Relaxed point defects in RbCuZrTe3 (P21/m)

Each is one defect in a periodic cell, named by the atoms that it adds and removes. Nearby atoms may have rearranged, and its site needn't be the most stable one. Unless it was free, the lattice is the bulk crystal's, which may come from another functional.

Zr in place of one Te atom (Cu8Rb8Te23Zr9, charge +3, atomic moments summing to 0.7 μB), loosely relaxed in r2SCAN+rVV10:
48
Lattice="-5.4028 0 -9.5901 9.525 -8.3164 0.1139 -9.525 -8.3164 -0.1139" pbc="T T T"
Zr -8.659 -7.272 -8.705
Te -6.811 -9.404 -8.496
Te -6.811 -5.135 -8.494
Te -7.069 -13.464 -8.181
Te -10.981 -9.142 -8.174
Te -1.478 -13.71 -8.086
Zr -8.962 -11.368 -8.052
Te 2.449 -9.408 -8.059
Zr 0.553 -11.499 -7.956
Te -1.537 -9.441 -7.966
Te -1.536 -5.101 -7.961
Zr 0.412 -7.265 -7.838
Rb -4.536 -15.597 -7.077
Rb -4.211 -11.532 -6.979
Rb -4.17 -7.274 -6.959
Rb -4.207 -3 -6.98
Cu -7.722 -8.569 -6.128
Zr -10.041 -7.235 -6.076
Cu -7.71 -5.966 -6.129
Cu 1.664 -9.74 -5.613
Cu 1.68 -4.86 -5.61
Te -9.312 -10.733 -5.293
Te 0.197 -12.169 -5.186
Te 0.366 -7.289 -5.052
Te -5.729 -9.401 -4.502
Te -5.721 -5.155 -4.508
Te -5.653 -13.481 -4.286
Te 3.853 -9.388 -4.181
Cu -7.217 -7.277 -4.04
Cu -7.226 -11.455 -3.787
Cu 2.3 -11.44 -3.683
Cu 2.536 -7.276 -3.47
Rb -1.1 -5.069 -2.755
Rb -1.097 -9.515 -2.742
Rb -1.267 -13.455 -2.183
Rb -1.265 -1.107 -2.194
Te -3.822 -7.278 -1.904
Zr -6.002 -9.329 -1.734
Zr -5.998 -5.232 -1.739
Te -8.042 -7.279 -1.573
Te -3.965 -11.361 -1.383
Zr 3.515 -9.358 -1.369
Zr 3.514 -5.201 -1.365
Te -3.957 -3.2 -1.396
Te 1.557 -11.485 -1.183
Te 5.601 -7.282 -1.236
Te 1.551 -3.076 -1.174
Te 1.518 -7.279 -1.114

Zr in place of one Te atom (Cu8Rb8Te23Zr9, charge +1, atomic moments summing to 1.9 μB), loosely relaxed in r2SCAN+rVV10:
48
Lattice="-5.4028 0 -9.5901 9.525 -8.3164 0.1139 -9.525 -8.3164 -0.1139" pbc="T T T"
Te -7.104 -13.527 -8.45
Te -11.116 -9.328 -8.367
Te -1.58 -13.53 -8.251
Te -6.967 -9.306 -8.327
Te 2.424 -9.334 -8.34
Te -6.952 -5.27 -8.328
Zr -8.983 -11.346 -8.183
Te -1.673 -9.476 -8.151
Zr -9.068 -7.276 -8.164
Te -1.691 -5.092 -8.152
Zr 0.571 -11.53 -8.071
Zr 0.401 -7.271 -7.954
Rb -4.347 -15.582 -7.154
Rb -4.381 -11.526 -7.053
Rb -4.375 -3.018 -7.074
Cu -8.034 -9.356 -5.969
Cu -7.988 -5.229 -5.959
Cu 1.522 -9.431 -5.931
Cu 1.529 -5.122 -5.921
Rb -3.271 -7.296 -5.527
Te -9.484 -7.281 -5.371
Te 0.031 -11.46 -5.287
Te 0.006 -3.123 -5.282
Te 0.241 -7.279 -5.187
Te -5.809 -9.403 -4.551
Te -5.843 -13.607 -4.493
Te -5.762 -5.126 -4.543
Te 3.674 -9.259 -4.379
Cu -7.275 -11.471 -3.907
Cu -7.195 -7.247 -3.948
Cu 2.262 -11.416 -3.783
Cu 2.812 -7.277 -2.809
Rb -1.273 -13.538 -2.609
Rb -1.262 -1.007 -2.605
Rb -0.799 -9.251 -2.394
Rb -0.79 -5.319 -2.385
Zr -5.955 -9.204 -1.744
Zr -5.953 -5.33 -1.74
Te -3.739 -11.219 -1.597
Zr 3.69 -9.785 -1.644
Te -3.78 -7.276 -1.624
Zr 3.675 -4.771 -1.64
Te -3.718 -3.334 -1.598
Te -8.049 -7.265 -1.48
Te 1.515 -11.558 -1.285
Te 5.378 -7.277 -1.328
Te 1.512 -2.984 -1.299
Zr 2.764 -7.292 -0.105

Zr in place of one Te atom (Cu8Rb8Te23Zr9, charge -1, atomic moments summing to 0.7 μB), relaxed in r2SCAN+rVV10:
48
Lattice="-5.4028 0 -9.5901 9.525 -8.3164 0.1139 -9.525 -8.3164 -0.1139" pbc="T T T"
Te -6.745 -5.084 -8.48
Te -6.746 -9.457 -8.445
Zr -8.681 -7.268 -8.285
Te -7.071 -13.455 -8.223
Te -1.561 -13.676 -8.054
Te -1.506 -9.436 -8.06
Te 2.461 -9.439 -8.096
Te -11.08 -9.186 -8.147
Zr -8.952 -11.2 -8.041
Te -1.491 -5.127 -8.048
Zr 0.562 -11.676 -7.937
Zr 0.504 -7.297 -7.893
Rb -4.52 -15.596 -7.208
Rb -4.208 -7.274 -6.979
Rb -4.212 -11.48 -6.942
Rb -4.194 -3.065 -6.935
Cu -7.951 -9.003 -6.104
Cu -7.935 -5.534 -6.132
Zr -10.042 -7.249 -6.032
Cu 1.627 -9.488 -5.618
Cu 1.686 -5.13 -5.611
Te 0.181 -11.7 -5.127
Te 0.198 -7.295 -5.079
Te 0.222 -2.891 -5.124
Te -5.76 -5.189 -4.463
Te -5.757 -9.346 -4.441
Cu -7.548 -7.263 -4.37
Te -5.556 -13.526 -4.328
Te 3.922 -9.319 -4.233
Cu -7.101 -11.512 -3.746
Cu 2.406 -11.359 -3.652
Cu 2.449 -7.246 -3.621
Rb -1.108 -9.424 -2.562
Rb -1.105 -5.128 -2.581
Rb -1.189 -1.063 -2.352
Rb -1.195 -13.517 -2.347
Zr -5.9 -9.316 -1.657
Te -7.998 -7.285 -1.654
Zr -5.924 -5.245 -1.683
Te -3.827 -7.271 -1.633
Te -3.883 -11.398 -1.415
Zr 3.535 -9.372 -1.421
Zr 3.547 -5.18 -1.403
Te -3.896 -3.165 -1.426
Te 5.628 -7.287 -1.267
Te 1.575 -11.473 -1.197
Te 1.539 -7.264 -1.199
Te 1.579 -3.086 -1.186

Zr in place of one Rb atom (Cu8Rb7Te24Zr9, charge +3), loosely relaxed in r2SCAN+rVV10:
48
Lattice="-5.4028 0 -9.5901 9.525 -8.3164 0.1139 -9.525 -8.3164 -0.1139" pbc="T T T"
Te -6.872 -9.391 -8.379
Te -6.862 -5.179 -8.367
Te -6.962 -13.549 -8.311
Te -11.046 -9.247 -8.276
Zr 0.359 -7.294 -8.294
Te -1.517 -13.617 -8.155
Zr -9.017 -11.26 -8.168
Te 2.573 -9.323 -8.204
Te -1.524 -9.398 -8.06
Zr -8.866 -7.273 -8.122
Te -1.52 -5.173 -8.064
Zr 0.526 -11.61 -8.048
Rb -4.212 -11.572 -7.073
Rb -4.199 -2.986 -7.07
Rb -4.243 -7.281 -6.994
Zr 3.09 -7.264 -6.202
Cu -7.756 -9.345 -5.951
Cu -7.751 -5.215 -5.935
Cu 1.733 -9.688 -5.744
Cu 1.721 -4.86 -5.721
Te -9.224 -7.286 -5.331
Te 0.446 -7.278 -5.263
Te 0.143 -11.557 -5.219
Te 0.131 -2.991 -5.224
Te -5.541 -9.408 -4.469
Te -5.524 -5.131 -4.47
Te -5.579 -13.547 -4.419
Te 3.946 -9.32 -4.309
Cu -7.131 -11.423 -3.901
Cu -6.978 -7.26 -3.868
Cu 2.4 -11.441 -3.785
Cu 2.561 -7.278 -3.447
Rb -1.055 -9.371 -2.6
Rb -1.06 -5.194 -2.605
Rb -1.031 -13.567 -2.539
Rb -1.021 -0.997 -2.523
Zr -5.862 -9.323 -1.664
Zr -5.843 -5.242 -1.66
Te -3.8 -11.469 -1.521
Te -3.755 -7.288 -1.528
Te 5.687 -7.278 -1.503
Te -3.799 -3.082 -1.518
Zr 3.594 -9.425 -1.39
Te -7.862 -7.272 -1.415
Zr 3.598 -5.134 -1.38
Te 1.62 -11.46 -1.294
Te 1.615 -3.104 -1.29
Te 1.592 -7.281 -1.145

Zr in place of one Rb atom (Cu8Rb7Te24Zr9, charge +1), loosely relaxed in r2SCAN+rVV10:
48
Lattice="-5.4028 0 -9.5901 9.525 -8.3164 0.1139 -9.525 -8.3164 -0.1139" pbc="T T T"
Te -6.969 -13.512 -8.352
Te -6.897 -9.39 -8.364
Te -6.893 -5.182 -8.357
Te -11.033 -9.254 -8.3
Te -1.487 -13.605 -8.189
Zr -9.022 -11.326 -8.152
Te 2.591 -9.37 -8.233
Zr -8.87 -7.279 -8.121
Te -1.546 -5.153 -8.06
Zr 0.533 -11.537 -8.032
Te -1.552 -9.417 -8.048
Zr 0.515 -7.296 -8.047
Rb -4.19 -11.591 -7.109
Rb -4.238 -7.285 -7.052
Rb -4.189 -2.965 -7.093
Zr 3.039 -7.273 -6.259
Cu -7.748 -9.345 -5.917
Cu -7.735 -5.227 -5.894
Cu 1.687 -9.714 -5.78
Cu 1.67 -4.849 -5.772
Te -9.239 -7.287 -5.328
Te 0.116 -11.581 -5.224
Te 0.406 -7.29 -5.182
Te 0.099 -2.983 -5.223
Te -5.486 -9.386 -4.481
Te -5.469 -5.165 -4.474
Te -5.627 -13.525 -4.442
Te 3.9 -9.329 -4.331
Cu -7.124 -11.347 -3.964
Cu 2.421 -11.518 -3.855
Cu -6.973 -7.269 -3.89
Cu 2.584 -7.272 -3.434
Rb -1.083 -9.393 -2.562
Rb -1.088 -5.172 -2.565
Rb -1.051 -13.561 -2.521
Rb -1.056 -0.99 -2.523
Zr -5.863 -9.351 -1.677
Zr -5.86 -5.207 -1.674
Te -3.81 -11.482 -1.521
Te -3.768 -7.28 -1.524
Te -3.803 -3.07 -1.513
Te 1.645 -11.447 -1.357
Te -7.839 -7.275 -1.431
Te 5.71 -7.269 -1.446
Zr 3.655 -9.345 -1.321
Zr 3.635 -5.199 -1.341
Te 1.636 -3.095 -1.347
Te 1.59 -7.277 -1.134

Zr in place of one Rb atom (Cu8Rb7Te24Zr9, charge +2, atomic moments summing to 0.7 μB), relaxed in r2SCAN+rVV10:
48
Lattice="-5.4028 0 -9.5901 9.525 -8.3164 0.1139 -9.525 -8.3164 -0.1139" pbc="T T T"
Te -6.889 -9.389 -8.366
Te -6.879 -5.176 -8.358
Te -6.945 -13.523 -8.346
Te -11.037 -9.242 -8.293
Te -1.502 -13.615 -8.177
Zr -9.026 -11.282 -8.16
Te 2.605 -9.354 -8.229
Te -1.523 -9.4 -8.054
Zr -8.862 -7.274 -8.117
Zr 0.493 -7.29 -8.112
Te -1.522 -5.168 -8.054
Zr 0.522 -11.583 -8.04
Rb -4.168 -11.568 -7.093
Rb -4.172 -2.979 -7.081
Rb -4.229 -7.282 -7.037
Zr 3.067 -7.267 -6.22
Cu -7.748 -9.35 -5.915
Cu -7.729 -5.22 -5.895
Cu 1.695 -9.689 -5.782
Cu 1.672 -4.867 -5.774
Te -9.233 -7.284 -5.332
Te 0.126 -11.564 -5.226
Te 0.423 -7.286 -5.191
Te 0.102 -2.994 -5.23
Te -5.494 -9.388 -4.48
Te -5.472 -5.161 -4.473
Te -5.623 -13.526 -4.433
Te 3.911 -9.331 -4.326
Cu -7.138 -11.345 -3.964
Cu 2.413 -11.517 -3.853
Cu -6.973 -7.268 -3.887
Cu 2.59 -7.275 -3.42
Rb -1.085 -9.395 -2.563
Rb -1.088 -5.175 -2.568
Rb -1.07 -13.567 -2.542
Rb -1.072 -0.988 -2.539
Zr -5.865 -9.34 -1.678
Zr -5.854 -5.225 -1.675
Te -3.812 -11.481 -1.524
Te -3.768 -7.285 -1.521
Te -3.808 -3.08 -1.517
Te 1.627 -11.465 -1.35
Te -7.845 -7.273 -1.427
Te 5.668 -7.273 -1.447
Zr 3.621 -9.391 -1.341
Zr 3.611 -5.165 -1.342
Te 1.619 -3.094 -1.341
Te 1.59 -7.279 -1.127

Zr in place of one Cu atom (Cu7Rb8Te24Zr9, charge +3), relaxed in r2SCAN+rVV10:
48
Lattice="-5.4028 0 -9.5901 9.525 -8.3164 0.1139 -9.525 -8.3164 -0.1139" pbc="T T T"
Te -6.954 -13.489 -8.33
Te -11.066 -9.357 -8.275
Te -6.986 -9.359 -8.328
Te -6.988 -5.192 -8.338
Te -1.54 -13.499 -8.157
Te 2.581 -9.379 -8.218
Zr 0.637 -7.277 -8.203
Zr -8.984 -11.389 -8.095
Zr -9.013 -7.27 -8.086
Zr 0.548 -11.47 -7.981
Te -1.535 -9.298 -8.018
Te -1.524 -5.249 -8.021
Rb -4.234 -11.384 -7.077
Rb -4.23 -3.154 -7.088
Rb -4.188 -15.584 -7.044
Rb -4.329 -7.272 -7.041
Cu -7.87 -9.37 -5.882
Cu -7.86 -5.196 -5.888
Cu 1.687 -9.453 -5.76
Cu 1.66 -5.134 -5.767
Te -9.354 -7.28 -5.294
Te 0.172 -7.294 -5.28
Te 0.111 -11.448 -5.205
Te 0.111 -3.124 -5.202
Te -5.604 -13.34 -4.416
Te -5.621 -9.333 -4.429
Te -5.616 -5.2 -4.426
Te 3.937 -9.533 -4.3
Cu -7.219 -11.278 -3.823
Cu -7.121 -7.262 -3.83
Zr 2.488 -7.282 -3.795
Cu 2.304 -11.576 -3.713
Rb -1.146 -13.507 -2.567
Rb -1.138 -1.05 -2.564
Rb -1.129 -9.332 -2.503
Rb -1.131 -5.232 -2.511
Zr -6.007 -9.285 -1.647
Zr -5.998 -5.273 -1.644
Te -3.824 -11.347 -1.524
Te -3.881 -7.279 -1.479
Te 5.635 -7.277 -1.455
Te -3.822 -3.2 -1.521
Te -8.027 -7.272 -1.381
Te 1.554 -11.45 -1.233
Zr 3.723 -9.596 -1.235
Te 1.674 -7.28 -1.178
Zr 3.731 -4.96 -1.243
Te 1.555 -3.108 -1.232

Zr in place of one Cu atom (Cu7Rb8Te24Zr9, charge +2, atomic moments summing to 0.6 μB), loosely relaxed in r2SCAN+rVV10:
48
Lattice="-5.4028 0 -9.5901 9.525 -8.3164 0.1139 -9.525 -8.3164 -0.1139" pbc="T T T"
Te -6.955 -13.505 -8.35
Te -11.06 -9.367 -8.251
Te -6.982 -9.354 -8.312
Te -6.978 -5.217 -8.313
Te 2.58 -9.379 -8.239
Zr 0.585 -7.313 -8.197
Te -1.548 -13.501 -8.135
Zr -8.966 -11.412 -8.087
Zr -9.01 -7.264 -8.067
Zr 0.554 -11.458 -7.997
Te -1.513 -9.318 -8.046
Te -1.521 -5.248 -7.973
Rb -4.25 -3.179 -7.159
Rb -4.206 -15.586 -7.083
Rb -4.238 -11.384 -7.106
Rb -4.295 -7.289 -7.011
Cu -7.868 -9.389 -5.863
Cu -7.858 -5.204 -5.869
Cu 1.74 -5.12 -5.761
Cu 1.754 -9.469 -5.748
Te -9.351 -7.296 -5.279
Te 0.288 -7.299 -5.254
Te 0.132 -11.437 -5.207
Te 0.125 -3.146 -5.195
Te -5.567 -13.324 -4.381
Te -5.603 -9.336 -4.422
Te -5.602 -5.217 -4.418
Te 4.037 -9.611 -4.335
Cu -7.21 -11.276 -3.827
Cu -7.102 -7.268 -3.822
Cu 2.315 -11.578 -3.73
Zr 2.601 -7.334 -3.73
Rb -1.175 -13.519 -2.59
Rb -1.203 -1.051 -2.578
Rb -1.138 -9.321 -2.538
Rb -1.184 -5.214 -2.531
Zr -6.001 -9.267 -1.632
Zr -5.986 -5.227 -1.632
Te -3.836 -11.337 -1.501
Te -3.88 -7.276 -1.463
Te 5.563 -7.253 -1.483
Te -3.864 -3.177 -1.481
Zr 3.573 -9.5 -1.367
Te -8.032 -7.266 -1.391
Te 1.5 -11.467 -1.275
Te 1.525 -3.069 -1.252
Zr 3.68 -4.939 -1.209
Te 1.601 -7.211 -1.138

One Rb vacancy (Cu18Rb17Te54Zr18, charge -1), relaxed in r2SCAN+rVV10:
107
Lattice="9.525 -12.4746 0.1139 -4.1221 -12.4746 9.4762 -5.4028 -12.4746 -9.5901" pbc="T T T"
Te 2.539 -21.864 -8.15
Te -1.543 -17.669 -8.136
Zr 0.555 -19.773 -7.931
Rb -4.234 -15.448 -7.066
Cu 1.625 -25.987 -5.725
Cu 1.645 -21.85 -5.709
Cu 1.662 -17.683 -5.73
Te 0.167 -15.599 -5.156
Te 0.2 -11.456 -5.155
Te 0.114 -23.916 -5.138
Te 0.149 -19.753 -5.145
Te -5.583 -21.812 -4.433
Te -5.593 -17.633 -4.439
Te 3.913 -25.93 -4.33
Te 3.926 -21.876 -4.325
Te 3.953 -17.695 -4.328
Cu -7.087 -19.724 -3.863
Cu 2.423 -28.016 -3.746
Cu 2.383 -23.897 -3.698
Cu 2.448 -19.771 -3.742
Cu 2.454 -15.6 -3.748
Cu 2.471 -11.446 -3.743
Rb -1.169 -30.165 -2.503
Rb -1.165 -26.002 -2.502
Rb -1.166 -21.826 -2.503
Rb -1.178 -17.664 -2.514
Rb -1.196 -13.511 -2.541
Rb -1.193 -9.377 -2.549
Rb -1.174 -5.208 -2.514
Zr -5.97 -17.671 -1.65
Zr -5.952 -25.979 -1.633
Zr 3.541 -25.985 -1.559
Zr -5.952 -21.847 -1.636
Zr 3.545 -21.841 -1.555
Te -3.878 -28.078 -1.452
Te -3.855 -23.915 -1.462
Te -3.883 -19.75 -1.456
Zr 3.563 -17.681 -1.54
Zr 3.567 -13.522 -1.531
Zr 3.56 -9.364 -1.526
Te -7.955 -23.914 -1.392
Te -3.895 -15.592 -1.448
Te -3.893 -11.441 -1.436
Te 1.563 -32.237 -1.293
Te 1.544 -28.075 -1.288
Te 5.641 -19.762 -1.334
Te 1.549 -19.746 -1.288
Te 1.553 -15.596 -1.301
Te 5.648 -15.599 -1.326
Te 1.549 -11.446 -1.303
Te 5.641 -11.44 -1.316
Te 1.549 -7.285 -1.299
Te 1.532 -23.913 -1.247
Te -1.574 -30.155 1.3
Te -1.55 -26.003 1.292
Te -5.655 -25.949 1.333
Te -5.658 -21.887 1.336
Te -1.553 -21.837 1.292
Te -5.67 -17.699 1.336
Te -1.587 -17.695 1.291
Te -1.581 -13.523 1.291
Te -1.579 -9.358 1.289
Te -1.562 -5.181 1.299
Te 3.86 -26 1.442
Te 3.868 -21.823 1.445
Te 3.875 -17.664 1.437
Te 3.847 -13.516 1.444
Te 7.949 -13.476 1.437
Te 3.845 -9.351 1.45
Zr -3.597 -28.05 1.523
Zr -3.568 -23.922 1.529
Zr -3.604 -19.802 1.525
Zr -3.588 -15.613 1.535
Zr -3.592 -11.44 1.539
Zr 5.95 -19.739 1.645
Zr 5.961 -15.558 1.653
Zr 5.933 -11.432 1.668
Rb 1.16 -32.369 2.514
Rb 1.158 -28.098 2.514
Rb 1.172 -23.916 2.53
Rb 1.162 -19.745 2.515
Rb 1.144 -15.604 2.51
Rb 1.146 -11.434 2.522
Rb 1.15 -7.25 2.522
Cu -2.425 -26.017 3.747
Cu -2.453 -13.521 3.748
Cu -2.461 -9.358 3.743
Cu -2.43 -21.852 3.75
Cu -2.447 -17.686 3.75
Cu 7.055 -17.669 3.855
Te -3.948 -19.771 4.322
Te -3.96 -15.605 4.325
Te -3.961 -11.443 4.329
Te 5.558 -19.755 4.433
Te 5.537 -15.605 4.434
Te -0.145 -26.003 5.164
Te -0.153 -21.83 5.166
Te -0.166 -17.671 5.163
Te -0.17 -13.509 5.16
Cu -1.666 -19.755 5.732
Cu -1.676 -15.586 5.731
Cu -1.681 -11.42 5.738
Rb 4.239 -25.99 7.103
Rb 4.24 -21.844 7.105
Zr -0.558 -17.677 7.956
Te 1.522 -19.762 8.157
Te -2.56 -15.594 8.186
